Relaxed point defects in AuO (C2/m)

Each is one defect in a periodic cell, named by the atoms that it adds and removes. Nearby atoms may have rearranged, and its site needn't be the most stable one. Unless it was free, the lattice is the bulk crystal's, which may come from another functional.

One interstitial Na atom (Au30NaO30, charge +1), relaxed in r2SCAN+rVV10:
61
Lattice="-7.4804 0 5.8141 -1.9895 7.6505 -6.2675 -1.9895 -7.6505 -6.2675" pbc="T T T"
O -5.025 0.035 -10.815
Au -4.733 -1.536 -9.565
Au -7.709 0.002 -9.59
Au -4.637 1.543 -9.504
O -4.44 -3.051 -8.258
O -7.379 -1.522 -8.296
O -7.326 1.53 -8.328
O -4.492 -0.016 -8.248
O -4.212 2.997 -8.164
Au -8.373 -1.529 -6.527
Au -3.158 -1.45 -6.521
Au -8.263 1.523 -6.538
Au -5.362 -3.126 -6.437
Au -5.436 0.076 -6.432
Au -5.155 3.043 -6.386
Au -1.994 -7.634 -6.264
Au -2.073 1.495 -6.252
Au -2.031 -4.572 -6.248
O -9.365 -1.536 -4.76
O -9.22 1.541 -4.769
O -6.108 -6.128 -4.594
O -6.154 -3.068 -4.576
O -6.203 0.023 -4.561
O -6.107 3.083 -4.599
O -3.007 4.541 -4.554
O -6.05 6.127 -4.614
O -2.92 -4.524 -4.46
O -2.944 1.45 -4.452
O -2.538 -1.533 -4.426
Au -8.985 -3.051 -3.476
Au -9.001 -0.013 -3.482
Au -8.832 3.043 -3.477
Au -5.688 -1.521 -3.35
Au -5.703 -4.595 -3.34
Au -5.718 1.554 -3.337
Au -5.713 4.604 -3.325
Au -2.636 3.037 -3.239
Au -2.446 -3.063 -3.142
Au -2.454 -0.007 -3.138
O -8.573 -4.559 -2.199
O -8.606 1.493 -2.2
O -8.428 4.552 -2.185
O -5.167 -3.066 -2.141
O -8.917 -1.525 -2.15
O -5.2 0.028 -2.133
O -5.327 3.079 -2.063
O -2.042 -1.534 -1.866
O -2.234 1.585 -1.896
Au -9.445 4.555 -0.455
Au -5.904 -3.144 -0.265
Au -5.932 0.093 -0.256
Au -6.255 3.08 -0.267
Au -3.061 -1.526 -0.116
Au -3.171 1.556 -0.116
Na -8.127 -1.552 0.095
O -6.948 -3.057 1.486
O -6.972 -0.018 1.494
O -7.205 3.043 1.506
Au -6.707 -1.537 2.821
Au -6.841 1.537 2.799
O -6.459 0.022 4.092
